Relaxed structures from a DFT study of the aqueous cleavage of the Si-O bond of SiF2-O in the ring SiF2O(SiH2O)2 (a cluster model of strained SiO2) by F⁻; 3 further explicit waters

They can include metastable forms and fragments. Learned potentials proposed many of the starting structures.

The reactants' complex (3 F, 10 H, 6 O and 3 Si atoms, charge -1, singlet), relaxed in B3LYP-D4 in a continuum of water:
22
pbc="F F F"
F -0.956 1.782 3.075
Si -0.54 1.183 1.65
F -0.371 2.498 0.773
O -1.74 0.229 1.154
Si -1.693 -1.339 0.588
O -0.189 -1.924 0.93
Si 1.219 -1.196 1.383
O 0.83 0.358 1.851
F 0.203 0.28 -0.892
O 0.753 -1.689 -2.523
O -1.654 1.62 -2.154
O 2.366 1.748 -1.033
H -2.674 -2.108 1.376
H -2.004 -1.394 -0.846
H 2.221 -1.19 0.31
H 1.727 -1.888 2.582
H 0.575 -2.501 -2.028
H 0.537 -0.956 -1.887
H -0.952 1.12 -1.659
H -1.894 2.35 -1.565
H 2.689 1.825 -0.123
H 1.546 1.192 -0.96

The products' complex (3 F, 10 H, 6 O and 3 Si atoms, charge -1, singlet), relaxed in B3LYP-D4 in a continuum of water:
22
pbc="F F F"
F 3.597 0.596 0.309
Si 2.034 0.099 0.2
F 2.454 -1.315 1.041
O 1.574 -0.791 -1.133
Si 0.828 -0.412 -2.539
O -0.617 0.322 -2.271
Si -1.414 1.475 -1.416
O -1.403 1.148 0.196
F 1.677 1.568 -0.622
O -0.167 -1.326 3.031
O 0.908 0.534 1.352
O -2.355 -1.197 1.356
H 1.674 0.468 -3.374
H 0.546 -1.682 -3.239
H -0.815 2.796 -1.7
H -2.832 1.431 -1.824
H -2.305 -1.905 0.695
H -0.524 1.03 0.66
H -1 -1.335 2.497
H 0.667 -0.154 2.02
H -0.424 -0.97 3.895
H -2.104 -0.379 0.868

An intermediate (3 F, 10 H, 6 O and 3 Si atoms, charge -1, singlet), relaxed in B3LYP-D4 in a continuum of water:
22
pbc="F F F"
F -0.615 2.319 1.678
Si -0.097 0.944 0.823
F -0.317 0.013 2.243
O 1.578 1.216 1.153
Si 2.688 0.183 1.727
O 2.316 -1.35 1.213
Si 0.977 -1.851 0.378
O 0.142 -0.536 -0.104
F -0.082 1.846 -0.605
O -2.014 0.657 0.511
O -0.269 -0.432 -2.779
O -2.76 0.286 -1.98
H 2.733 0.165 3.209
H 4.024 0.542 1.2
H 1.42 -2.592 -0.825
H 0.187 -2.749 1.25
H -2.538 1.404 0.842
H -0.023 -0.405 -1.818
H 0.217 0.298 -3.189
H -1.908 0.011 -2.408
H -3.354 -0.475 -2.075
H -2.305 0.506 -0.445

An intermediate (3 F, 10 H, 6 O and 3 Si atoms, charge -1, singlet), relaxed in B3LYP-D4 in a continuum of water:
22
pbc="F F F"
F 1.031 0.37 1.817
Si 0.545 -1.221 1.441
F 1.786 -1.736 2.375
O -0.999 -0.94 2.008
Si -2.38 -1.146 1.141
O -1.964 -1.146 -0.461
Si -0.54 -1.182 -1.294
O 0.674 -0.904 -0.207
F 0.188 -2.865 1.124
O 0.644 2.711 -1.788
O -0.667 2.301 0.665
O 2.6 0.879 -1.134
H -3.29 -0.015 1.404
H -3.028 -2.434 1.466
H -0.527 -0.097 -2.292
H -0.387 -2.502 -1.937
H 1.39 2.088 -1.609
H 0.127 2.275 -2.483
H -0.244 2.466 -0.207
H -0.077 1.657 1.098
H 3.134 1.211 -0.396
H 1.985 0.229 -0.728

A reactant or product on its own (2 F, 4 H, 3 O and 3 Si atoms, singlet), relaxed in B3LYP-D4 in a continuum of water:
12
pbc="F F F"
F -2.806 -0.756 0.411
Si -1.591 0.265 0.48
F -2.207 1.591 1.102
O -0.42 -0.311 1.424
Si 1.194 -0.64 1.143
O 1.447 -0.24 -0.437
Si 0.514 0.356 -1.658
O -1.006 0.55 -0.993
H 2.01 0.212 2.021
H 1.424 -2.079 1.348
H 0.427 -0.621 -2.755
H 1.014 1.671 -2.086

A reactant or product on its own (3 F, 5 H, 3 O and 3 Si atoms, singlet), relaxed in B3LYP-D4 in a continuum of water:
14
pbc="F F F"
O 1.596 0.84 0.865
Si 0.331 1.891 0.96
O -1.085 1.118 0.636
Si -1.836 -0.106 -0.132
O -0.689 -1.134 -0.74
Si 0.713 -1.746 -1.122
F 1.541 -2.226 0.14
F 0.525 -3.024 -2.042
F 1.624 -0.741 -1.94
H 1.753 0.214 1.589
H 0.582 2.902 -0.082
H 0.209 2.469 2.313
H -2.652 -0.869 0.826
H -2.613 0.411 -1.272
